Relaxed structures: P6/mmm AlB2(10-12) on Fdd2 Sr3P4(100)

6 cells of AlB2(10-12) on 2 of Sr3P4(100), with [10-1-1] along [001]; the film is strained by −3.2% and −4.6% in the plane and +4.0% along its normal. The learned potential PET-MAD placed the film on the substrate, for up to three pairs of terminations. DFT then relaxed up to 6 Å on each side of the interface, with the rest of the substrate held and the rest of the film rigid, and the same atoms of each slab alone.

The interface (48 Al, 96 B, 56 P and 42 Sr atoms), relaxed in r2SCAN+rVV10:
242
Lattice="5.837 0 0 0 17.3558 0 0 0 50.4" pbc="T T F"
P 2.603 7.118 6.753
P 5.522 15.796 6.753
P 5.347 0.241 7.896
P 2.429 8.919 7.896
Sr 5.351 8.123 8.027
Sr 2.432 16.801 8.027
Sr 5.458 2.856 8.973
Sr 2.539 11.534 8.973
Sr 2.62 6.004 9.375
Sr 5.539 14.682 9.375
P 0.186 0.192 10.138
P 5.632 5.669 10.121
P 3.105 8.87 10.138
P 2.713 14.347 10.121
P 1.881 1.604 10.555
P 4.799 10.282 10.555
P 4.3 4.357 11.323
P 1.382 13.035 11.323
Sr 4.38 1.399 12.375
Sr 1.416 4.29 12.431
Sr 4.444 7.356 12.443
Sr 1.461 10.077 12.375
Sr 4.334 12.968 12.431
Sr 1.525 16.034 12.443
P 4.368 4.319 13.557
P 1.45 12.997 13.557
P 1.404 7.342 13.714
P 4.322 16.02 13.714
P 5.782 3.003 14.665
P 2.863 11.681 14.665
P 5.828 8.658 14.822
P 2.909 17.336 14.822
Sr 2.927 2.921 15.941
Sr 0.008 11.599 15.941
Sr 5.815 0 15.973
Sr 0.008 5.757 16.006
Sr 2.897 8.678 15.973
Sr 2.927 14.435 16.006
P 2.909 0.02 17.125
P 5.828 8.697 17.125
P 2.863 5.675 17.282
P 5.782 14.353 17.282
P 4.322 1.336 18.233
P 1.404 10.014 18.233
P 1.45 4.359 18.39
P 4.368 13.037 18.39
Sr 1.467 1.418 19.509
Sr 4.356 4.339 19.541
Sr 4.386 10.096 19.509
Sr 1.438 13.017 19.541
Sr 1.467 7.26 19.574
Sr 4.386 15.938 19.574
P 1.45 4.319 20.692
P 4.368 12.997 20.692
P 4.322 7.342 20.85
P 1.404 16.02 20.85
P 2.863 3.003 21.8
P 5.782 11.681 21.8
P 2.909 8.658 21.958
P 5.828 17.336 21.958
Sr 2.897 0 23.109
Sr 0.008 2.921 23.076
Sr 2.927 5.757 23.141
Sr 5.815 8.678 23.109
Sr 2.927 11.599 23.076
Sr 0.008 14.435 23.141
P 5.828 0.02 24.26
P 2.909 8.697 24.26
P 5.782 5.675 24.418
P 2.863 14.353 24.418
P 1.404 1.336 25.368
P 4.322 10.014 25.368
P 4.368 4.359 25.526
P 1.45 13.037 25.526
Sr 1.472 4.266 26.497
Sr 1.475 10.085 26.621
Sr 4.348 13.034 26.696
Sr 4.426 1.418 26.835
Sr 4.566 7.207 26.785
Sr 1.511 15.948 26.85
P 4.319 4.334 27.782
P 1.414 12.944 27.808
P 1.682 7.273 27.882
P 4.446 15.988 28.291
P 0.032 3.26 28.888
P 2.829 11.65 28.881
P 2.972 17.238 29.366
P 0.241 7.244 29.582
Sr 2.257 4.953 29.855
Sr 3.254 8.804 30.172
Sr 2.876 14.284 30.329
Sr 5.831 0.826 30.625
Sr 0.236 11.678 30.728
P 0.401 8.752 31.196
Sr 5.206 5.274 31.633
P 3.314 16.912 31.629
P 3.333 2.893 31.705
P 3.224 11.368 31.775
B 1.659 2.69 32.788
B 1.577 8.457 32.798
B 1.698 17.088 32.824
B 1.78 5.585 33.023
B 1.675 11.335 33.001
B 1.727 14.187 33.039
B 1.061 1.212 33.29
Al 3.471 1.223 33.332
B 0.998 15.645 33.337
B 1.044 4.118 33.407
B 0.985 6.97 33.381
Al 3.21 7.102 33.425
B 0.95 9.926 33.404
B 0.982 12.785 33.441
Al 3.265 9.809 33.55
Al 3.288 12.82 33.637
Al 3.296 15.521 33.568
Al 3.225 4.126 33.763
B 5.422 1.205 34.309
B 5.326 6.987 34.283
B 5.384 15.672 34.329
B 5.404 4.108 34.352
B 5.344 9.897 34.365
B 5.37 12.767 34.391
B 4.683 2.645 34.812
B 4.647 5.54 34.83
B 4.598 8.439 34.783
B 4.649 17.121 34.779
B 4.623 11.336 34.864
B 4.66 14.226 34.851
Al 1.095 17.129 35.035
Al 1.091 2.632 35.068
Al 1.004 8.439 35.078
Al 1.048 5.567 35.164
Al 1.034 11.322 35.173
Al 1.037 14.233 35.153
B 3.221 2.655 35.743
B 3.164 8.443 35.741
B 3.216 5.541 35.812
B 3.19 11.338 35.797
B 3.211 14.234 35.805
B 3.212 17.131 35.762
B 2.474 1.214 36.234
B 2.463 6.992 36.241
B 2.474 15.686 36.241
B 2.488 4.097 36.263
B 2.452 9.888 36.252
B 2.473 12.787 36.275
Al 4.716 1.212 36.591
Al 4.716 4.098 36.642
Al 4.689 7.003 36.598
Al 4.684 9.881 36.623
Al 4.708 15.689 36.618
Al 4.698 12.775 36.651
B 1.041 1.214 37.179
B 1.046 4.1 37.186
B 1.03 6.996 37.172
B 1.029 9.888 37.187
B 1.036 12.788 37.199
B 1.038 15.68 37.18
B 0.306 2.655 37.647
B 0.308 5.55 37.644
B 0.294 8.442 37.633
B 0.306 17.125 37.642
B 0.305 11.339 37.655
B 0.306 14.235 37.652
Al 2.508 2.662 38.118
Al 2.508 5.555 38.118
Al 2.508 8.447 38.118
Al 2.508 11.34 38.118
Al 2.508 14.233 38.118
Al 2.508 17.125 38.118
B 4.732 2.658 38.595
B 4.732 5.551 38.595
B 4.732 8.444 38.595
B 4.732 11.336 38.595
B 4.732 14.229 38.595
B 4.732 17.122 38.595
B 4.005 1.212 39.076
B 4.005 4.105 39.076
B 4.005 6.998 39.076
B 4.005 9.89 39.076
B 4.005 12.783 39.076
B 4.005 15.676 39.076
Al 0.364 1.214 39.54
Al 0.364 4.107 39.54
Al 0.364 7 39.54
Al 0.364 9.892 39.54
Al 0.364 12.785 39.54
Al 0.364 15.678 39.54
B 2.564 1.211 39.98
B 2.564 4.104 39.98
B 2.564 6.997 39.98
B 2.564 9.889 39.98
B 2.564 12.782 39.98
B 2.564 15.675 39.98
B 1.837 2.658 40.446
B 1.837 5.551 40.446
B 1.837 8.443 40.446
B 1.837 11.336 40.446
B 1.837 14.229 40.446
B 1.837 17.121 40.446
Al 4.042 2.662 40.983
Al 4.042 5.554 40.983
Al 4.042 8.447 40.983
Al 4.042 11.339 40.983
Al 4.042 14.232 40.983
Al 4.042 17.125 40.983
B 0.44 2.657 41.417
B 0.44 5.55 41.417
B 0.44 8.442 41.417
B 0.44 11.335 41.417
B 0.44 14.228 41.417
B 0.44 17.12 41.417
B 5.604 1.212 41.957
B 5.604 4.105 41.957
B 5.604 6.997 41.957
B 5.604 9.89 41.957
B 5.604 12.783 41.957
B 5.604 15.675 41.957
Al 1.894 1.218 42.597
Al 1.894 4.111 42.597
Al 1.894 7.003 42.597
Al 1.894 9.896 42.597
Al 1.894 12.789 42.597
Al 1.894 15.681 42.597
B 4.093 1.212 42.826
B 4.093 4.105 42.826
B 4.093 6.997 42.826
B 4.093 9.89 42.826
B 4.093 12.783 42.826
B 4.093 15.675 42.826
B 3.362 2.66 43.164
B 3.362 5.552 43.164
B 3.362 8.445 43.164
B 3.362 11.338 43.164
B 3.362 14.23 43.164
B 3.362 17.123 43.164
Al 5.573 2.668 43.898
Al 5.573 5.56 43.898
Al 5.573 8.453 43.898
Al 5.573 11.345 43.898
Al 5.573 14.238 43.898
Al 5.573 17.131 43.898

The strained slab of P6/mmm AlB2(10-12) alone (48 Al and 96 B atoms), relaxed in r2SCAN+rVV10:
144
Lattice="5.837 0 0 0 17.3558 0 0 0 24" pbc="T T F"
B 1.966 2.78 6.561
B 1.966 5.673 6.561
B 1.966 8.565 6.561
B 1.966 11.458 6.561
B 1.966 14.351 6.561
B 1.966 17.243 6.561
B 1.223 1.334 6.903
Al 3.494 1.334 6.866
B 1.223 4.227 6.903
Al 3.493 4.227 6.868
B 1.223 7.119 6.903
Al 3.494 7.119 6.864
B 1.224 10.012 6.903
Al 3.493 10.012 6.868
B 1.223 12.905 6.903
Al 3.494 12.905 6.865
B 1.223 15.797 6.903
Al 3.494 15.797 6.867
B 5.528 1.334 7.823
B 5.528 4.227 7.823
B 5.527 7.12 7.823
B 5.528 10.012 7.823
B 5.527 12.905 7.823
B 5.527 15.797 7.823
B 4.8 2.78 8.334
B 4.8 5.673 8.334
B 4.8 8.566 8.334
B 4.8 11.458 8.334
B 4.8 14.351 8.334
B 4.8 17.244 8.334
Al 1.204 2.78 8.648
Al 1.204 5.673 8.648
Al 1.204 8.566 8.648
Al 1.204 11.459 8.648
Al 1.204 14.351 8.648
Al 1.204 17.244 8.648
B 3.356 2.78 9.313
B 3.357 5.673 9.313
B 3.356 8.566 9.313
B 3.356 11.458 9.313
B 3.357 14.351 9.312
B 3.356 17.243 9.312
B 2.63 1.334 9.801
B 2.63 4.227 9.801
B 2.629 7.119 9.801
B 2.63 10.012 9.801
B 2.63 12.905 9.801
B 2.629 15.797 9.801
Al 4.855 1.334 10.11
Al 4.855 4.227 10.11
Al 4.855 7.119 10.11
Al 4.855 10.012 10.11
Al 4.855 12.905 10.11
Al 4.855 15.797 10.11
B 1.184 1.334 10.72
B 1.184 4.226 10.72
B 1.184 7.119 10.72
B 1.184 10.012 10.72
B 1.184 12.904 10.72
B 1.184 15.797 10.72
B 0.44 2.78 11.172
B 0.44 5.672 11.172
B 0.44 8.565 11.172
B 0.44 11.458 11.172
B 0.44 14.35 11.172
B 0.44 17.243 11.172
Al 2.646 2.782 11.649
Al 2.646 5.674 11.649
Al 2.646 8.567 11.649
Al 2.646 11.46 11.649
Al 2.646 14.352 11.649
Al 2.646 17.245 11.649
B 4.87 2.778 12.125
B 4.87 5.67 12.125
B 4.87 8.563 12.125
B 4.87 11.456 12.125
B 4.87 14.348 12.125
B 4.87 17.241 12.125
B 4.143 1.332 12.606
B 4.143 4.225 12.606
B 4.143 7.117 12.606
B 4.143 10.01 12.606
B 4.143 12.903 12.606
B 4.143 15.795 12.606
Al 0.502 1.334 13.071
Al 0.502 4.227 13.071
Al 0.502 7.119 13.071
Al 0.502 10.012 13.071
Al 0.502 12.905 13.071
Al 0.502 15.797 13.071
B 2.703 1.331 13.511
B 2.703 4.224 13.511
B 2.703 7.116 13.511
B 2.703 10.009 13.511
B 2.703 12.902 13.511
B 2.703 15.794 13.511
B 1.975 2.778 13.976
B 1.975 5.67 13.976
B 1.975 8.563 13.976
B 1.975 11.456 13.976
B 1.975 14.348 13.976
B 1.975 17.241 13.976
Al 4.18 2.781 14.514
Al 4.18 5.674 14.514
Al 4.18 8.566 14.514
Al 4.18 11.459 14.514
Al 4.18 14.352 14.514
Al 4.18 17.244 14.514
B 0.578 2.777 14.947
B 0.578 5.669 14.947
B 0.578 8.562 14.947
B 0.578 11.455 14.947
B 0.578 14.347 14.947
B 0.578 17.24 14.947
B 5.742 1.332 15.487
B 5.742 4.224 15.487
B 5.742 7.117 15.487
B 5.742 10.01 15.487
B 5.742 12.902 15.487
B 5.742 15.795 15.487
Al 2.033 1.338 16.127
Al 2.033 4.231 16.127
Al 2.033 7.123 16.127
Al 2.033 10.016 16.127
Al 2.033 12.908 16.127
Al 2.033 15.801 16.127
B 4.232 1.332 16.356
B 4.232 4.224 16.356
B 4.232 7.117 16.356
B 4.232 10.01 16.356
B 4.232 12.902 16.356
B 4.232 15.795 16.356
B 3.501 2.779 16.694
B 3.501 5.672 16.694
B 3.501 8.565 16.694
B 3.501 11.457 16.694
B 3.501 14.35 16.694
B 3.501 17.242 16.694
Al 5.711 2.787 17.428
Al 5.711 5.68 17.428
Al 5.711 8.572 17.428
Al 5.711 11.465 17.428
Al 5.711 14.358 17.428
Al 5.711 17.25 17.428

The interface (48 Al, 96 B, 56 P and 42 Sr atoms), relaxed in r2SCAN+rVV10:
242
Lattice="5.837 0 0 0 17.3558 0 0 0 50.4" pbc="T T F"
P 2.603 7.118 6.594
P 5.522 15.796 6.594
P 5.347 0.241 7.736
P 2.429 8.919 7.736
Sr 5.351 8.123 7.868
Sr 2.432 16.801 7.868
Sr 5.458 2.856 8.814
Sr 2.539 11.534 8.814
Sr 2.62 6.004 9.216
Sr 5.539 14.682 9.216
P 0.186 0.192 9.979
P 5.632 5.669 9.961
P 3.105 8.87 9.979
P 2.713 14.347 9.961
P 1.881 1.604 10.395
P 4.799 10.282 10.395
P 4.3 4.357 11.164
P 1.382 13.035 11.164
Sr 4.38 1.399 12.216
Sr 1.461 10.077 12.216
Sr 1.416 4.29 12.271
Sr 4.444 7.356 12.284
Sr 4.334 12.968 12.271
Sr 1.525 16.034 12.284
P 4.368 4.319 13.397
P 1.45 12.997 13.397
P 1.404 7.342 13.555
P 4.322 16.02 13.555
P 5.782 3.003 14.505
P 2.863 11.681 14.505
P 5.828 8.658 14.663
P 2.909 17.336 14.663
Sr 5.815 0 15.814
Sr 2.927 2.921 15.781
Sr 0.008 5.757 15.847
Sr 2.897 8.678 15.814
Sr 0.008 11.599 15.781
Sr 2.927 14.435 15.847
P 2.909 0.02 16.965
P 5.828 8.697 16.965
P 2.863 5.675 17.123
P 5.782 14.353 17.123
P 4.322 1.336 18.073
P 1.404 10.014 18.073
P 1.45 4.359 18.231
P 4.368 13.037 18.231
Sr 1.467 1.418 19.349
Sr 4.386 10.096 19.349
Sr 4.356 4.339 19.382
Sr 1.467 7.26 19.414
Sr 1.438 13.017 19.382
Sr 4.386 15.938 19.414
P 1.45 4.319 20.533
P 4.368 12.997 20.533
P 4.322 7.342 20.69
P 1.404 16.02 20.69
P 2.863 3.003 21.641
P 5.782 11.681 21.641
P 2.909 8.658 21.798
P 5.828 17.336 21.798
Sr 2.897 0 22.95
Sr 0.008 2.921 22.917
Sr 5.815 8.678 22.95
Sr 2.927 11.599 22.917
Sr 2.927 5.757 22.982
Sr 0.008 14.435 22.982
P 5.828 0.02 24.101
P 2.909 8.697 24.101
P 5.782 5.675 24.258
P 2.863 14.353 24.258
P 1.404 1.336 25.209
P 4.322 10.014 25.209
P 4.368 4.359 25.366
P 1.45 13.037 25.366
Sr 4.367 1.399 26.535
Sr 1.406 4.321 26.52
Sr 4.33 7.237 26.504
Sr 1.506 10.149 26.487
Sr 1.512 15.924 26.549
Sr 4.364 13.072 26.557
P 4.248 4.346 27.646
P 1.465 13.063 27.691
P 1.382 7.389 27.798
P 4.619 15.844 28.033
P 5.696 3.119 28.727
P 5.708 8.718 28.737
P 3.009 17.106 28.797
P 2.878 11.832 28.91
Sr 0.35 0.397 29.931
Sr 0.022 11.601 29.938
Sr 0.073 5.822 29.999
Sr 2.73 8.727 30.15
Sr 3.027 14.549 30.75
P 3.442 0.187 30.906
Sr 3.531 3.147 30.961
P 5.529 8.731 31.035
P 0.718 3.129 31.805
P 2.05 10.555 32.446
Al 2.369 6.105 32.552
Al 2.184 0.224 32.939
Al 5.593 13.416 32.919
Al 5.684 7.386 33.081
Al 5.678 10.335 33.122
Al 5.665 16.285 33.189
Al 5.596 1.67 33.315
Al 5.702 4.754 33.284
B 3.511 4.659 33.636
B 3.537 7.545 33.652
B 3.563 10.465 33.678
B 3.514 13.35 33.723
B 3.449 1.724 33.775
B 3.524 16.209 33.803
Al 1.937 3.207 34.141
B 4.149 3.197 34.119
B 4.227 8.981 34.068
B 4.287 11.905 34.089
B 4.243 14.774 34.125
B 4.165 0.297 34.247
B 4.155 6.103 34.174
Al 1.986 8.822 34.306
Al 2.039 11.999 34.408
Al 2.031 14.817 34.35
B 5.679 8.997 35.033
B 5.729 11.894 35.024
B 5.73 14.775 35.015
B 5.716 0.311 35.083
B 5.607 3.207 35.097
B 5.659 6.106 35.093
B 0.572 1.778 35.51
B 0.566 4.65 35.48
B 0.553 7.543 35.511
B 0.58 10.437 35.511
B 0.6 13.343 35.524
B 0.594 16.228 35.518
Al 4.087 4.677 35.922
Al 4.123 7.514 35.92
Al 4.183 10.441 35.945
Al 4.207 13.337 35.945
Al 4.106 1.76 35.966
Al 4.171 16.25 35.986
B 2.013 10.442 36.441
B 1.98 1.776 36.496
B 1.972 4.651 36.485
B 1.985 7.558 36.457
B 2.009 13.339 36.477
B 2.01 16.219 36.471
B 2.724 8.999 36.939
B 2.731 11.886 36.929
B 2.703 0.319 36.972
B 2.694 3.216 36.987
B 2.692 6.108 36.959
B 2.732 14.776 36.961
Al 0.518 0.323 37.333
Al 0.498 6.103 37.313
Al 0.489 3.213 37.351
Al 0.514 8.988 37.369
Al 0.527 11.884 37.387
Al 0.529 14.796 37.392
B 4.148 0.321 37.895
B 4.143 3.215 37.9
B 4.14 6.107 37.891
B 4.153 8.998 37.882
B 4.162 11.89 37.872
B 4.162 14.782 37.885
B 4.88 1.767 38.356
B 4.88 4.659 38.356
B 4.88 7.552 38.356
B 4.88 10.445 38.356
B 4.88 13.337 38.356
B 4.88 16.23 38.356
Al 2.654 1.77 38.834
Al 2.654 4.662 38.834
Al 2.654 7.555 38.834
Al 2.654 10.447 38.834
Al 2.654 13.34 38.834
Al 2.654 16.233 38.834
B 0.463 1.766 39.285
B 0.463 4.659 39.285
B 0.463 7.552 39.285
B 0.463 10.444 39.285
B 0.463 13.337 39.285
B 0.463 16.23 39.285
B 1.178 0.321 39.775
B 1.178 3.213 39.775
B 1.178 6.106 39.775
B 1.178 8.998 39.775
B 1.178 11.891 39.775
B 1.178 14.784 39.775
Al 4.832 0.323 40.281
Al 4.832 3.215 40.281
Al 4.832 6.108 40.281
Al 4.832 9.001 40.281
Al 4.832 11.893 40.281
Al 4.832 14.786 40.281
B 2.613 0.32 40.676
B 2.613 3.212 40.676
B 2.613 6.105 40.676
B 2.613 8.998 40.676
B 2.613 11.89 40.676
B 2.613 14.783 40.676
B 3.344 1.766 41.128
B 3.344 4.659 41.128
B 3.344 7.551 41.128
B 3.344 10.444 41.128
B 3.344 13.337 41.128
B 3.344 16.229 41.128
Al 1.119 1.769 41.749
Al 1.119 4.661 41.749
Al 1.119 7.554 41.749
Al 1.119 10.447 41.749
Al 1.119 13.339 41.749
Al 1.119 16.232 41.749
B 4.753 1.766 42.113
B 4.753 4.658 42.113
B 4.753 7.551 42.113
B 4.753 10.443 42.113
B 4.753 13.336 42.113
B 4.753 16.229 42.113
B 5.42 0.321 42.677
B 5.42 3.213 42.677
B 5.42 6.106 42.677
B 5.42 8.999 42.677
B 5.42 11.891 42.677
B 5.42 14.784 42.677
Al 3.285 0.324 43.275
Al 3.285 3.217 43.275
Al 3.285 6.109 43.275
Al 3.285 9.002 43.275
Al 3.285 11.895 43.275
Al 3.285 14.787 43.275
B 1.061 0.32 43.602
B 1.061 3.213 43.602
B 1.061 6.105 43.602
B 1.061 8.998 43.602
B 1.061 11.891 43.602
B 1.061 14.783 43.602
B 1.836 1.767 43.896
B 1.836 4.66 43.896
B 1.836 7.552 43.896
B 1.836 10.445 43.896
B 1.836 13.337 43.896
B 1.836 16.23 43.896

The strained slab of P6/mmm AlB2(10-12) alone (48 Al and 96 B atoms), relaxed in r2SCAN+rVV10:
144
Lattice="5.837 0 0 0 17.3558 0 0 0 24" pbc="T T F"
Al 5.482 1.787 6.575
Al 5.48 4.683 6.568
Al 5.48 7.575 6.561
Al 5.478 10.467 6.563
Al 5.477 13.364 6.556
Al 5.48 16.248 6.56
B 3.403 1.788 7.309
B 3.403 4.68 7.306
B 3.405 7.572 7.307
B 3.404 10.468 7.307
B 3.403 13.36 7.308
B 3.402 16.251 7.309
Al 1.853 0.341 7.443
Al 1.849 3.234 7.435
Al 1.851 6.126 7.425
Al 1.85 9.02 7.426
Al 1.849 11.916 7.394
Al 1.848 14.807 7.48
B 4.096 0.341 7.719
B 4.097 3.235 7.72
B 4.096 6.125 7.721
B 4.095 9.02 7.72
B 4.097 11.914 7.722
B 4.095 14.805 7.72
B 5.649 0.341 8.54
B 5.651 3.234 8.539
B 5.65 6.128 8.538
B 5.649 9.019 8.538
B 5.655 11.911 8.535
B 5.646 14.804 8.543
B 0.551 1.788 9.01
B 0.552 4.681 9.008
B 0.554 7.573 9.01
B 0.554 10.464 9.008
B 0.552 13.358 9.01
B 0.55 16.25 9.012
Al 4.107 1.788 9.481
Al 4.106 4.68 9.48
Al 4.104 7.573 9.479
Al 4.104 10.466 9.478
Al 4.106 13.356 9.48
Al 4.107 16.252 9.48
B 1.946 1.788 10.023
B 1.945 4.68 10.022
B 1.947 7.573 10.023
B 1.946 10.465 10.024
B 1.946 13.358 10.023
B 1.946 16.25 10.022
B 2.67 0.341 10.504
B 2.67 3.234 10.505
B 2.67 6.126 10.505
B 2.67 9.019 10.506
B 2.67 11.912 10.505
B 2.67 14.804 10.506
Al 0.477 0.341 10.882
Al 0.476 3.234 10.88
Al 0.473 6.127 10.871
Al 0.472 9.019 10.87
Al 0.473 11.911 10.867
Al 0.475 14.803 10.88
B 4.115 0.34 11.421
B 4.114 3.233 11.422
B 4.114 6.126 11.423
B 4.114 9.018 11.424
B 4.115 11.911 11.422
B 4.114 14.804 11.423
B 4.846 1.787 11.889
B 4.846 4.679 11.889
B 4.846 7.572 11.889
B 4.846 10.464 11.889
B 4.846 13.357 11.889
B 4.846 16.25 11.889
Al 2.62 1.789 12.367
Al 2.62 4.682 12.367
Al 2.62 7.575 12.367
Al 2.62 10.467 12.367
Al 2.62 13.36 12.367
Al 2.62 16.253 12.367
B 0.429 1.786 12.818
B 0.429 4.679 12.818
B 0.429 7.572 12.818
B 0.429 10.464 12.818
B 0.429 13.357 12.818
B 0.429 16.25 12.818
B 1.143 0.34 13.308
B 1.143 3.233 13.308
B 1.143 6.126 13.308
B 1.143 9.018 13.308
B 1.143 11.911 13.308
B 1.143 14.804 13.308
Al 4.798 0.342 13.814
Al 4.798 3.235 13.814
Al 4.798 6.128 13.814
Al 4.798 9.02 13.814
Al 4.798 11.913 13.814
Al 4.798 14.806 13.814
B 2.579 0.339 14.209
B 2.579 3.232 14.209
B 2.579 6.125 14.209
B 2.579 9.017 14.209
B 2.579 11.91 14.209
B 2.579 14.803 14.209
B 3.31 1.786 14.661
B 3.31 4.678 14.661
B 3.31 7.571 14.661
B 3.31 10.464 14.661
B 3.31 13.356 14.661
B 3.31 16.249 14.661
Al 1.085 1.788 15.282
Al 1.085 4.681 15.282
Al 1.085 7.574 15.282
Al 1.085 10.466 15.282
Al 1.085 13.359 15.282
Al 1.085 16.252 15.282
B 4.719 1.785 15.646
B 4.719 4.678 15.646
B 4.719 7.571 15.646
B 4.719 10.463 15.646
B 4.719 13.356 15.646
B 4.719 16.248 15.646
B 5.386 0.341 16.21
B 5.386 3.233 16.21
B 5.386 6.126 16.21
B 5.386 9.019 16.21
B 5.386 11.911 16.21
B 5.386 14.804 16.21
Al 3.251 0.344 16.808
Al 3.251 3.236 16.808
Al 3.251 6.129 16.808
Al 3.251 9.022 16.808
Al 3.251 11.914 16.808
Al 3.251 14.807 16.808
B 1.027 0.34 17.135
B 1.027 3.232 17.135
B 1.027 6.125 17.135
B 1.027 9.018 17.135
B 1.027 11.91 17.135
B 1.027 14.803 17.135
B 1.802 1.787 17.429
B 1.802 4.679 17.429
B 1.802 7.572 17.429
B 1.802 10.465 17.429
B 1.802 13.357 17.429
B 1.802 16.25 17.429
